Relaxed structures from a DFT study of these cases:
- tricarbonyl(cycloheptatriene)molybdenum adsorbed on a full inhibitor layer of butanal (bound by butanal → C4H7O* + ½ H2; 5.6 per nm²) on bare TiN(100)
- the reaction [C4H7O]* + Mo(cht)(CO)3 → [C4H7O]Mo(cht)(CO)2* + CO (Mo(cht)(CO)3 = tricarbonyl(cycloheptatriene)molybdenum) at a full inhibitor layer of butanal (bound by butanal → C4H7O* + ½ H2; 5.6 per nm²) on bare TiN(100)
- the reaction Mo(cht)(CO)3 → C10H7MoO3* + H* (by C-H scission, on the surface's metal atoms; Mo(cht)(CO)3 = tricarbonyl(cycloheptatriene)molybdenum) at a full inhibitor layer of butanal (bound by butanal → C4H7O* + ½ H2; 5.6 per nm²) on bare TiN(100)
- tricarbonyl(cycloheptatriene)molybdenum adsorbed on a full inhibitor layer of butanal (bound by butanal → C4H7O* + ½ H2; 5.6 per nm²), less one molecule per cell, on bare TiN(100)
- the reaction [C4H7O]* + Mo(cht)(CO)3 → [C4H7O]Mo(cht)(CO)2* + CO (Mo(cht)(CO)3 = tricarbonyl(cycloheptatriene)molybdenum) at a full inhibitor layer of butanal (bound by butanal → C4H7O* + ½ H2; 5.6 per nm²), less one molecule per cell, on bare TiN(100)

They can include metastable forms and reference structures, such as a clean host or a free molecule. Learned potentials proposed many of the starting structures, and made any amorphous part.

A slab (C50H78MoN80O13Ti80), relaxed in r2SCAN+rVV10 with the first 80 atoms held:
302
Lattice="13.3585 0 0 0 13.3585 0 0 0 30" pbc="T T F"
N 0 0 6
N 6.679 0 6
Ti 4.676 0.668 6
Ti 11.355 0.668 6
N 2.672 1.336 6
N 9.351 1.336 6
Ti 0.668 2.004 6
Ti 7.347 2.004 6
N 5.343 2.672 6
N 12.023 2.672 6
Ti 3.34 3.34 6
Ti 10.019 3.34 6
N 1.336 4.008 6
N 8.015 4.008 6
Ti 6.011 4.676 6
Ti 12.691 4.676 6
N 4.008 5.343 6
N 10.687 5.343 6
Ti 2.004 6.011 6
Ti 8.683 6.011 6
N 0 6.679 6
N 6.679 6.679 6
Ti 4.676 7.347 6
Ti 11.355 7.347 6
N 2.672 8.015 6
N 9.351 8.015 6
Ti 0.668 8.683 6
Ti 7.347 8.683 6
N 5.343 9.351 6
N 12.023 9.351 6
Ti 3.34 10.019 6
Ti 10.019 10.019 6
N 1.336 10.687 6
N 8.015 10.687 6
Ti 6.011 11.355 6
Ti 12.691 11.355 6
N 4.008 12.023 6
N 10.687 12.023 6
Ti 2.004 12.691 6
Ti 8.683 12.691 6
Ti 0 0 8.112
Ti 6.679 0 8.112
N 4.676 0.668 8.112
N 11.355 0.668 8.112
Ti 2.672 1.336 8.112
Ti 9.351 1.336 8.112
N 0.668 2.004 8.112
N 7.347 2.004 8.112
Ti 5.343 2.672 8.112
Ti 12.023 2.672 8.112
N 3.34 3.34 8.112
N 10.019 3.34 8.112
Ti 1.336 4.008 8.112
Ti 8.015 4.008 8.112
N 6.011 4.676 8.112
N 12.691 4.676 8.112
Ti 4.008 5.343 8.112
Ti 10.687 5.343 8.112
N 2.004 6.011 8.112
N 8.683 6.011 8.112
Ti 0 6.679 8.112
Ti 6.679 6.679 8.112
N 4.676 7.347 8.112
N 11.355 7.347 8.112
Ti 2.672 8.015 8.112
Ti 9.351 8.015 8.112
N 0.668 8.683 8.112
N 7.347 8.683 8.112
Ti 5.343 9.351 8.112
Ti 12.023 9.351 8.112
N 3.34 10.019 8.112
N 10.019 10.019 8.112
Ti 1.336 10.687 8.112
Ti 8.015 10.687 8.112
N 6.011 11.355 8.112
N 12.691 11.355 8.112
Ti 4.008 12.023 8.112
Ti 10.687 12.023 8.112
N 2.004 12.691 8.112
N 8.683 12.691 8.112
N 6.677 -0.001 10.237
Ti 4.664 0.645 10.231
Ti 11.37 0.659 10.222
N 2.674 1.338 10.235
N 9.354 1.333 10.248
Ti 0.67 1.982 10.226
Ti 7.349 2.021 10.219
N 5.338 2.666 10.246
N 12.023 2.676 10.223
Ti 3.348 3.359 10.223
Ti 10.001 3.353 10.208
N 1.33 4 10.244
Ti 6.019 4.673 10.235
Ti 12.685 4.708 10.205
Ti 2.015 5.998 10.23
Ti 8.697 6.024 10.232
Ti 4.69 7.333 10.227
Ti 11.345 7.356 10.233
N 2.672 8.02 10.234
Ti 0.632 8.67 10.213
Ti 7.364 8.701 10.24
Ti 3.369 10.039 10.213
Ti 10.019 9.989 10.24
N 1.337 10.677 10.234
Ti 6.012 11.334 10.219
Ti 12.686 11.365 10.229
N 10.68 12.014 10.24
Ti 1.986 12.693 10.225
Ti 8.677 12.675 10.224
N 8.014 4.016 10.265
N 4.013 5.343 10.267
N 10.686 5.351 10.257
N 0.001 6.683 10.265
N 6.69 6.684 10.261
N 9.351 8.014 10.278
N 5.35 9.341 10.265
N 12.018 9.354 10.273
N 8.02 10.687 10.272
N 4.006 12.023 10.262
N -0.001 13.355 10.265
Ti 6.666 0.005 12.215
Ti 2.661 1.324 12.221
Ti 12.039 2.649 12.194
N 12.687 4.66 12.224
Ti 2.681 8.01 12.229
Ti 1.329 10.697 12.21
Ti 10.691 12.043 12.221
N 4.669 0.671 12.342
N 11.355 0.671 12.341
Ti 9.346 1.344 12.312
N 0.662 1.993 12.339
N 7.335 1.982 12.295
Ti 5.323 2.687 12.309
N 3.31 3.326 12.317
N 10.05 3.34 12.26
Ti 1.337 4.016 12.302
N 6.031 4.674 12.314
N 2.035 6.009 12.306
N 8.689 6.003 12.292
Ti 6.674 6.672 12.344
N 4.67 7.326 12.297
N 11.37 7.353 12.308
N 0.681 8.686 12.323
N 7.351 8.701 12.303
N 3.317 10.015 12.293
N 10.017 10.037 12.322
N 6.007 11.366 12.302
N 12.692 11.365 12.319
N 1.992 12.687 12.321
N 8.686 12.712 12.322
Ti 8.018 4.004 12.422
Ti 4.005 5.33 12.432
Ti 0 6.692 12.424
Ti 5.344 9.349 12.425
Ti 10.707 5.327 12.51
Ti 4.002 12.008 12.513
Ti 13.351 0 12.635
Ti 9.349 8.012 12.599
Ti 12.042 9.35 12.555
Ti 8.014 10.705 12.568
O 8.212 3.66 14.339
O 10.826 5.289 14.333
O 0.185 6.349 14.303
O 5.114 9.292 14.31
O 6.712 6.737 14.438
H 3.08 7.437 14.365
O 9.282 7.984 14.406
O 12.07 9.418 14.387
O 7.938 10.874 14.391
O 3.913 12.037 14.38
O 4.159 5.047 14.459
O 13.337 13.332 14.462
H 12.833 3.807 14.597
H 6.768 1.892 14.66
C 9.166 2.853 14.718
C 0.901 5.34 14.738
H 8.278 0.89 14.77
C 9.182 1.486 14.812
H 3.857 2.353 14.831
C 0.515 4.035 14.809
C 5.058 4.106 14.766
H 2.547 0.101 14.949
C 4.858 2.768 14.901
H 6.071 4.469 14.934
H 10.101 3.36 14.966
H 1.908 5.589 15.092
H 1.176 9.151 15.118
H 11.272 1.383 15.207
H 1.226 2.057 15.243
C 3.099 8.206 15.153
C 4.153 9.124 15.161
H 10.483 13.187 15.228
H 11.534 11.159 15.325
C 3.407 12.87 15.285
H 5.6 0.849 15.442
C 5.97 1.874 15.397
C 5.971 6.885 15.371
H 6.202 11.106 15.441
C 10.355 0.876 15.525
C 11.108 5.777 15.536
C 11.757 10.099 15.483
C 7.284 11.229 15.499
H 2.341 3.346 15.629
H 11.108 6.861 15.594
C 1.286 3.069 15.652
C 8.994 8.341 15.658
C 1.781 8.552 15.814
H 9.032 9.41 15.831
C 0.024 13.285 15.8
H 4.108 9.899 15.93
H 0.931 11.431 15.909
H 1.196 7.645 15.959
H 12.972 0.799 16.299
H 11.389 3.932 16.487
H 8.642 6.43 16.465
Mo 4.511 6.868 16.521
C 0.545 12.266 16.486
C 3.894 13.014 16.525
C 11.381 5.012 16.6
C 7.901 11.664 16.607
H 8.986 11.751 16.582
C 6.585 2.257 16.742
H 7.009 3.264 16.707
C 8.68 7.501 16.653
C 11.702 9.565 16.709
H 11.932 8.508 16.821
H 4.744 12.406 16.815
H 2.855 4.562 16.91
C 10.205 0.976 17.041
H 7.403 1.58 16.985
H 2.401 10.252 17.041
C 0.774 3.092 17.094
C 1.9 9.287 17.135
H 3.778 1.683 17.193
H 13.128 2.669 17.168
H 5.203 4.232 17.242
H 9.28 0.504 17.374
H 2.315 0.763 17.398
H 10.169 2.024 17.351
C 3.401 0.692 17.484
H 0.714 4.116 17.457
H 0.9 9.466 17.524
H 11.033 0.49 17.556
H 5.857 2.21 17.554
C 4.995 8.353 17.643
C 3.323 5.186 17.66
H 1.431 2.539 17.765
C 4.737 5.036 17.787
H 11.444 11.381 17.79
H 1.523 6.227 17.878
H 2.451 8.702 17.869
H 10.119 10.259 17.942
C 11.213 10.316 17.906
H 6.231 11.524 17.922
C 7.191 12.043 17.873
H 6.957 13.115 17.864
C 11.693 5.556 17.954
H 11.279 6.564 18.035
C 8.269 8.02 17.991
H 8.474 9.091 18.031
C 0.711 12.168 17.965
H 12.777 5.667 18.097
H 7.185 7.934 18.061
H 1.785 12.088 18.166
H 6.6 5.842 18.285
C 2.535 6.146 18.261
H 0.314 11.205 18.283
O 5.187 9.255 18.35
C 5.537 5.976 18.464
H 0.42 0.892 18.568
H 12.377 13.219 18.835
C 3.811 0.43 18.928
H 10.086 4.476 18.935
C 0.109 13.246 18.851
H 4.899 0.444 19.03
H 11.658 3.686 19.045
C 11.155 4.657 19.063
C 7.979 11.748 19.148
H 8.969 12.212 19.119
H 8.598 6.252 19.214
C 8.854 7.314 19.21
H 9.94 7.382 19.249
C 11.737 9.782 19.236
H 12.828 9.784 19.29
H 8.116 10.676 19.296
H 3.468 12.81 19.273
H 11.414 8.751 19.38
C 2.776 6.883 19.486
H 3.404 1.19 19.598
C 5.277 6.546 19.841
H 1.89 7.367 19.885
H 0.419 13.085 19.885
H 5.978 7.369 20.025
H 7.452 12.138 20.02
H 11.31 5.091 20.052
H 8.462 7.754 20.131
H 11.356 10.369 20.074
C 3.909 7.027 20.19
H 5.578 5.768 20.559
H 3.852 7.603 21.108
C 12.738 7.224 21.441
O 11.866 7.307 22.148

A slab (C49H78MoN80O12Ti80), relaxed in r2SCAN+rVV10 with the first 80 atoms held:
300
Lattice="13.3585 0 0 0 13.3585 0 0 0 30" pbc="T T F"
N 0 0 6
N 6.679 0 6
Ti 4.676 0.668 6
Ti 11.355 0.668 6
N 2.672 1.336 6
N 9.351 1.336 6
Ti 0.668 2.004 6
Ti 7.347 2.004 6
N 5.343 2.672 6
N 12.023 2.672 6
Ti 3.34 3.34 6
Ti 10.019 3.34 6
N 1.336 4.008 6
N 8.015 4.008 6
Ti 6.011 4.676 6
Ti 12.691 4.676 6
N 4.008 5.343 6
N 10.687 5.343 6
Ti 2.004 6.011 6
Ti 8.683 6.011 6
N 0 6.679 6
N 6.679 6.679 6
Ti 4.676 7.347 6
Ti 11.355 7.347 6
N 2.672 8.015 6
N 9.351 8.015 6
Ti 0.668 8.683 6
Ti 7.347 8.683 6
N 5.343 9.351 6
N 12.023 9.351 6
Ti 3.34 10.019 6
Ti 10.019 10.019 6
N 1.336 10.687 6
N 8.015 10.687 6
Ti 6.011 11.355 6
Ti 12.691 11.355 6
N 4.008 12.023 6
N 10.687 12.023 6
Ti 2.004 12.691 6
Ti 8.683 12.691 6
Ti 0 0 8.112
Ti 6.679 0 8.112
N 4.676 0.668 8.112
N 11.355 0.668 8.112
Ti 2.672 1.336 8.112
Ti 9.351 1.336 8.112
N 0.668 2.004 8.112
N 7.347 2.004 8.112
Ti 5.343 2.672 8.112
Ti 12.023 2.672 8.112
N 3.34 3.34 8.112
N 10.019 3.34 8.112
Ti 1.336 4.008 8.112
Ti 8.015 4.008 8.112
N 6.011 4.676 8.112
N 12.691 4.676 8.112
Ti 4.008 5.343 8.112
Ti 10.687 5.343 8.112
N 2.004 6.011 8.112
N 8.683 6.011 8.112
Ti 0 6.679 8.112
Ti 6.679 6.679 8.112
N 4.676 7.347 8.112
N 11.355 7.347 8.112
Ti 2.672 8.015 8.112
Ti 9.351 8.015 8.112
N 0.668 8.683 8.112
N 7.347 8.683 8.112
Ti 5.343 9.351 8.112
Ti 12.023 9.351 8.112
N 3.34 10.019 8.112
N 10.019 10.019 8.112
Ti 1.336 10.687 8.112
Ti 8.015 10.687 8.112
N 6.011 11.355 8.112
N 12.691 11.355 8.112
Ti 4.008 12.023 8.112
Ti 10.687 12.023 8.112
N 2.004 12.691 8.112
N 8.683 12.691 8.112
N 6.679 0 10.237
Ti 4.666 0.647 10.228
Ti 11.366 0.661 10.219
N 2.675 1.338 10.232
N 9.354 1.334 10.249
Ti 0.671 1.984 10.22
Ti 7.351 2.022 10.221
N 5.34 2.667 10.247
N 12.022 2.677 10.223
Ti 3.35 3.358 10.22
Ti 10 3.356 10.21
N 1.33 4.001 10.242
Ti 6.021 4.675 10.238
Ti 12.683 4.71 10.205
Ti 2.014 6 10.229
Ti 8.694 6.024 10.237
Ti 4.689 7.333 10.228
Ti 11.345 7.355 10.236
N 2.671 8.02 10.233
Ti 0.632 8.668 10.214
Ti 7.363 8.698 10.242
Ti 3.368 10.037 10.211
Ti 10.019 9.988 10.241
N 1.336 10.677 10.232
Ti 6.015 11.333 10.217
Ti 12.685 11.363 10.227
N 10.681 12.014 10.239
Ti 1.989 12.692 10.221
Ti 8.678 12.675 10.224
N 8.014 4.016 10.27
N 4.013 5.343 10.265
N 10.685 5.352 10.259
N 0.001 6.683 10.268
N 6.689 6.684 10.271
N 9.35 8.013 10.281
N 5.35 9.341 10.265
N 12.018 9.352 10.274
N 8.021 10.686 10.272
N 4.008 12.024 10.257
N -0.001 13.355 10.264
Ti 6.67 0.006 12.215
Ti 2.664 1.324 12.217
Ti 12.039 2.652 12.193
N 12.687 4.659 12.23
Ti 2.677 8.016 12.232
Ti 1.33 10.699 12.207
Ti 10.691 12.042 12.219
N 4.672 0.673 12.338
N 11.353 0.673 12.335
Ti 9.35 1.342 12.313
N 0.665 1.998 12.331
N 7.335 1.981 12.304
Ti 5.324 2.683 12.309
N 3.311 3.321 12.31
N 10.051 3.34 12.261
Ti 1.335 4.006 12.293
N 6.03 4.673 12.319
N 2.035 6.008 12.3
N 8.683 6.002 12.301
N 4.664 7.328 12.297
N 11.371 7.351 12.311
N 0.681 8.685 12.329
N 7.347 8.7 12.31
N 3.317 10.02 12.283
N 10.02 10.036 12.323
N 6.011 11.365 12.297
N 12.692 11.364 12.315
N 1.997 12.687 12.316
N 8.688 12.712 12.322
Ti 8.019 4.001 12.437
Ti 3.998 5.328 12.423
Ti 0.005 6.684 12.433
Ti 6.667 6.673 12.368
Ti 5.344 9.352 12.418
Ti 10.706 5.329 12.515
Ti 4.006 12.011 12.493
Ti 13.353 0.005 12.586
Ti 9.347 8.012 12.598
Ti 12.045 9.351 12.558
Ti 8.013 10.707 12.567
O 8.237 3.644 14.348
O 10.818 5.301 14.337
O 0.219 6.317 14.309
H 3.018 7.403 14.325
O 5.081 9.31 14.311
O 4.111 5.026 14.435
O 9.271 7.985 14.404
O 12.08 9.404 14.39
O 7.941 10.881 14.389
O 3.958 12.045 14.361
O 13.336 13.349 14.416
O 6.607 6.749 14.466
H 12.8 3.791 14.639
H 6.783 1.938 14.74
C 9.198 2.844 14.73
C 0.915 5.283 14.729
H 8.311 0.884 14.821
C 9.217 1.48 14.849
C 0.489 3.996 14.846
C 5.025 4.107 14.76
H 2.658 0.169 14.929
H 3.85 2.342 14.874
C 4.845 2.771 14.931
H 6.033 4.489 14.922
H 10.135 3.357 14.956
H 1.948 5.487 15.032
C 3.028 8.221 15.058
C 4.071 9.152 15.1
H 11.322 1.366 15.22
H 1.284 2.03 15.206
H 10.52 13.178 15.246
H 0.898 8.502 15.259
C 3.477 12.882 15.27
C 5.833 6.861 15.385
H 1.152 11.266 15.375
H 5.635 0.89 15.547
C 10.402 0.867 15.547
C 5.977 1.923 15.467
C 11.094 5.803 15.536
C 11.708 9.96 15.537
H 11.309 10.975 15.455
H 6.222 11.16 15.455
C 7.307 11.255 15.503
H 11.1 6.888 15.58
C 8.943 8.335 15.648
C 1.231 3.01 15.692
C 0.109 13.025 15.702
H 2.257 3.363 15.834
H 8.96 9.403 15.827
H 3.949 9.948 15.844
C 1.792 8.496 15.887
C 0.743 11.933 16.133
H 1.903 9.501 16.296
H 13.03 0.382 16.394
H 8.598 6.418 16.44
H 11.345 3.968 16.511
Mo 4.354 6.939 16.478
C 3.925 12.968 16.528
C 11.354 5.048 16.611
C 8.608 7.488 16.63
C 7.951 11.672 16.603
H 9.038 11.721 16.566
H 6.927 3.407 16.744
H 1.345 6.521 16.748
C 11.784 9.346 16.724
C 6.56 2.38 16.805
H 12.173 8.332 16.751
H 4.731 12.312 16.84
H 12.886 2.47 16.937
C 10.273 0.961 17.068
H 7.41 1.753 17.079
C 0.538 2.87 17.05
H 4.877 4.347 17.112
C 1.603 7.533 17.055
H 3.801 1.615 17.262
H 9.345 0.501 17.408
H 2.321 0.699 17.361
H 10.251 2.008 17.383
C 3.403 0.618 17.499
H 0.451 3.846 17.53
H 11.102 0.465 17.58
H 5.826 2.324 17.612
C 4.922 8.402 17.57
C 0.978 11.555 17.553
H 1.086 2.207 17.72
H 2.487 7.507 17.717
H 0.807 7.874 17.723
H 0.616 10.531 17.69
H 2.065 11.499 17.711
C 4.464 5.045 17.83
H 11.21 11.02 17.908
C 7.276 12.072 17.88
H 7.067 13.15 17.874
H 2.791 3.729 17.951
C 11.689 5.604 17.956
H 11.262 6.606 18.041
H 7.075 7.784 18.033
C 8.14 7.996 17.951
H 8.206 9.087 17.954
C 11.23 9.927 17.984
H 6.306 11.575 17.953
H 12.776 5.729 18.064
H 6.379 5.902 18.055
H 10.18 9.626 18.076
O 5.183 9.312 18.251
C 3.193 4.636 18.39
C 5.353 5.96 18.405
H 0.704 0.124 18.538
H 12.626 12.464 18.539
C 0.356 12.452 18.614
C 3.735 0.297 18.95
H 10.121 4.528 19.005
H 4.817 0.279 19.102
H 11.696 3.742 19.065
C 11.193 4.713 19.091
C 8.094 11.755 19.131
H 9.089 12.204 19.078
H 8.704 6.32 19.21
C 8.819 7.406 19.184
H 9.886 7.625 19.211
H 3.347 12.677 19.241
C 2.436 5.223 19.35
H 11.98 8.4 19.329
C 11.951 9.49 19.258
H 12.98 9.846 19.296
H 8.221 10.68 19.263
H 3.316 1.044 19.628
H 1.485 4.748 19.578
H 0.613 12.094 19.612
C 5.215 6.475 19.82
C 2.698 6.468 20.037
H 5.995 7.217 20.002
H 7.599 12.143 20.023
H 11.383 5.163 20.068
H 8.375 7.809 20.097
H 11.435 9.865 20.144
C 3.889 7.063 20.203
H 1.824 6.969 20.447
H 5.437 5.628 20.488
H 3.912 8.034 20.686

A slab (C46H71MoN80O12Ti80), relaxed in r2SCAN+rVV10 with the first 80 atoms held:
290
Lattice="13.3585 0 0 0 13.3585 0 0 0 30" pbc="T T F"
N 0 0 6
N 6.679 0 6
Ti 4.676 0.668 6
Ti 11.355 0.668 6
N 2.672 1.336 6
N 9.351 1.336 6
Ti 0.668 2.004 6
Ti 7.347 2.004 6
N 5.343 2.672 6
N 12.023 2.672 6
Ti 3.34 3.34 6
Ti 10.019 3.34 6
N 1.336 4.008 6
N 8.015 4.008 6
Ti 6.011 4.676 6
Ti 12.691 4.676 6
N 4.008 5.343 6
N 10.687 5.343 6
Ti 2.004 6.011 6
Ti 8.683 6.011 6
N 0 6.679 6
N 6.679 6.679 6
Ti 4.676 7.347 6
Ti 11.355 7.347 6
N 2.672 8.015 6
N 9.351 8.015 6
Ti 0.668 8.683 6
Ti 7.347 8.683 6
N 5.343 9.351 6
N 12.023 9.351 6
Ti 3.34 10.019 6
Ti 10.019 10.019 6
N 1.336 10.687 6
N 8.015 10.687 6
Ti 6.011 11.355 6
Ti 12.691 11.355 6
N 4.008 12.023 6
N 10.687 12.023 6
Ti 2.004 12.691 6
Ti 8.683 12.691 6
Ti 0 0 8.112
Ti 6.679 0 8.112
N 4.676 0.668 8.112
N 11.355 0.668 8.112
Ti 2.672 1.336 8.112
Ti 9.351 1.336 8.112
N 0.668 2.004 8.112
N 7.347 2.004 8.112
Ti 5.343 2.672 8.112
Ti 12.023 2.672 8.112
N 3.34 3.34 8.112
N 10.019 3.34 8.112
Ti 1.336 4.008 8.112
Ti 8.015 4.008 8.112
N 6.011 4.676 8.112
N 12.691 4.676 8.112
Ti 4.008 5.343 8.112
Ti 10.687 5.343 8.112
N 2.004 6.011 8.112
N 8.683 6.011 8.112
Ti 0 6.679 8.112
Ti 6.679 6.679 8.112
N 4.676 7.347 8.112
N 11.355 7.347 8.112
Ti 2.672 8.015 8.112
Ti 9.351 8.015 8.112
N 0.668 8.683 8.112
N 7.347 8.683 8.112
Ti 5.343 9.351 8.112
Ti 12.023 9.351 8.112
N 3.34 10.019 8.112
N 10.019 10.019 8.112
Ti 1.336 10.687 8.112
Ti 8.015 10.687 8.112
N 6.011 11.355 8.112
N 12.691 11.355 8.112
Ti 4.008 12.023 8.112
Ti 10.687 12.023 8.112
N 2.004 12.691 8.112
N 8.683 12.691 8.112
Ti 4.673 0.646 10.221
Ti 11.362 0.675 10.228
N 2.674 1.334 10.224
Ti 0.659 1.97 10.207
Ti 7.352 2.025 10.217
N 5.343 2.665 10.244
N 12.021 2.675 10.231
Ti 3.36 3.355 10.198
Ti 10.011 3.351 10.225
N 1.33 4.006 10.235
Ti 6.011 4.674 10.24
Ti 12.66 4.687 10.215
Ti 2.035 6.022 10.23
Ti 8.707 6.002 10.232
N 0.003 6.68 10.242
Ti 4.673 7.346 10.234
Ti 11.338 7.357 10.229
Ti 0.65 8.687 10.227
Ti 7.351 8.705 10.236
Ti 3.371 10.022 10.229
Ti 10.028 10 10.224
N 1.34 10.679 10.236
Ti 6.003 11.333 10.22
Ti 12.685 11.362 10.227
N 10.683 12.021 10.24
Ti 2.001 12.679 10.216
Ti 8.678 12.674 10.223
N 6.68 13.356 10.236
N 9.352 1.335 10.255
N 8.012 4.012 10.267
N 4.016 5.346 10.26
N 10.689 5.348 10.267
N 6.689 6.682 10.269
N 2.67 8.025 10.253
N 9.345 8.013 10.271
N 5.348 9.342 10.274
N 12.024 9.353 10.268
N 8.018 10.688 10.269
N 4.009 12.02 10.264
N -0.001 13.351 10.263
Ti 6.672 0.006 12.211
Ti 2.668 1.324 12.203
Ti 12.056 2.667 12.234
Ti 1.349 4.009 12.211
Ti 0.011 6.675 12.227
Ti 1.328 10.689 12.217
Ti 10.693 12.039 12.224
N 4.674 0.672 12.334
N 11.344 0.672 12.338
Ti 9.339 1.338 12.318
N 0.682 2.008 12.302
N 7.323 1.98 12.292
Ti 5.32 2.673 12.297
N 3.311 3.317 12.261
N 10.046 3.339 12.292
N 6.032 4.673 12.337
N 12.718 4.669 12.331
N 8.681 5.99 12.289
Ti 6.678 6.669 12.3
N 4.683 7.318 12.306
N 11.369 7.347 12.318
Ti 2.681 8.007 12.313
N 0.676 8.681 12.347
N 7.332 8.692 12.294
N 3.328 10.028 12.295
N 10.03 10.038 12.308
N 6.003 11.367 12.323
N 12.697 11.37 12.334
N 1.999 12.689 12.296
N 8.686 12.71 12.322
Ti 8.007 3.993 12.436
Ti 3.992 5.33 12.435
N 1.999 6.004 12.365
Ti 13.355 0.008 12.526
Ti 10.694 5.332 12.546
Ti 9.369 8.027 12.465
Ti 5.346 9.348 12.476
Ti 8.015 10.701 12.528
Ti 4.003 12.033 12.524
Ti 12.039 9.345 12.556
O 4.05 4.977 14.34
O 9.119 8.038 14.309
O 0.061 0.215 14.38
O 8.152 3.631 14.353
O 10.713 5.399 14.371
H 3.283 7.22 14.392
O 5.085 9.237 14.369
O 12.005 9.412 14.394
O 7.939 10.83 14.367
O 3.815 12.113 14.392
H 11.991 2.394 14.607
H 7.875 0.995 14.74
H 7.743 5.811 14.745
H 3.414 2.432 14.843
C 9.038 2.754 14.769
C 4.823 4.003 14.79
H 1.833 11.732 14.821
C 8.873 1.403 14.873
H 0.813 6.4 14.854
C 3.013 8.155 14.889
C 4.458 2.711 14.992
H 5.852 4.281 15.031
H 10.004 3.187 15.052
C 8.047 7.868 15.055
C 3.979 9.101 15.052
H 10.543 10.676 15.091
H 6.259 11.786 15.069
H 10.877 0.662 15.22
C 0.251 1.222 15.227
C 7.334 6.726 15.168
C 2.795 12.046 15.245
C 12.874 2.345 15.256
H 11.427 7.068 15.33
H 1.001 8.835 15.268
C 11.43 10.103 15.382
C 7.206 11.321 15.363
H 5.215 0.761 15.467
C 10.886 6.131 15.476
H 9.592 12.859 15.491
C 9.868 0.551 15.624
H 13.098 4.419 15.628
H 7.745 8.751 15.622
H 6.357 2.088 15.72
C 1.747 8.162 15.71
C 5.309 1.794 15.819
C 1.123 6.78 15.838
H 3.82 9.875 15.81
H 1.079 1.072 15.921
H 5.343 6.251 15.858
C 13.044 3.486 16.201
H 1.836 6.048 16.23
C 6.303 6.596 16.249
H 0.241 6.792 16.48
H 1.822 3.333 16.564
C 11.864 10.092 16.648
C 2.86 12.328 16.554
C 10.415 5.772 16.673
H 6.115 7.584 16.684
H 1.951 8.567 16.708
C 7.558 11.221 16.651
H 12.131 3.6 16.798
H 9.843 4.85 16.755
H 7.073 4.666 16.899
H 12.716 9.471 16.908
H 8.479 10.698 16.898
H 0.824 11.833 16.905
H 3.811 12.643 16.976
C 9.881 0.899 17.115
C 0.886 3.384 17.128
C 4.908 1.884 17.296
H 10.115 1.957 17.254
C 6.808 5.636 17.331
H 10.479 11.562 17.275
H 3.847 1.656 17.431
H 5.943 12.388 17.371
C 1.696 12.169 17.477
H 8.902 0.712 17.564
H 10.627 0.318 17.658
H 5.084 2.898 17.662
H 3.418 6.838 17.684
H 11.218 7.466 17.664
C 11.22 10.898 17.726
H 0.827 2.5 17.769
H 0.928 4.259 17.778
H 7.707 6.035 17.804
H 5.335 10.026 17.788
C 6.696 11.701 17.768
H 5.487 1.193 17.914
C 10.651 6.565 17.912
H 1.422 13.139 17.917
H 6.055 5.472 18.101
H 3.129 4.556 18.19
H 2.248 10.206 18.23
H 11.972 11.548 18.192
H 9.694 6.911 18.326
H 9.758 9.442 18.404
C 5.996 10.544 18.487
H 7.292 12.268 18.492
H 12.373 5.459 18.623
C 1.985 11.192 18.619
C 3.756 6.501 18.66
C 10.553 10.063 18.822
O 0.185 8.207 18.884
H 6.723 9.818 18.86
C 3.596 5.161 18.958
C 11.387 5.76 18.982
H 4.254 8.534 19.104
H 10.839 4.85 19.24
H 2.823 11.545 19.226
H 11.271 9.399 19.305
H 5.4 10.898 19.332
H 1.12 11.072 19.273
C 0.973 7.562 19.434
C 4.187 7.545 19.54
H 10.117 10.709 19.588
H 5.391 4.408 19.905
H 11.525 6.342 19.896
H 3.97 3.389 20.062
C 4.304 4.427 20.07
Mo 2.281 6.546 20.488
C 1.044 5 20.638
O 0.393 4.055 20.73
C 4.396 7.471 20.926
C 3.97 5.03 21.41
H 4.607 8.411 21.422
C 4.23 6.334 21.783
C 1.367 7.424 21.999
H 3.714 4.346 22.21
H 4.174 6.566 22.841
O 0.791 7.966 22.839
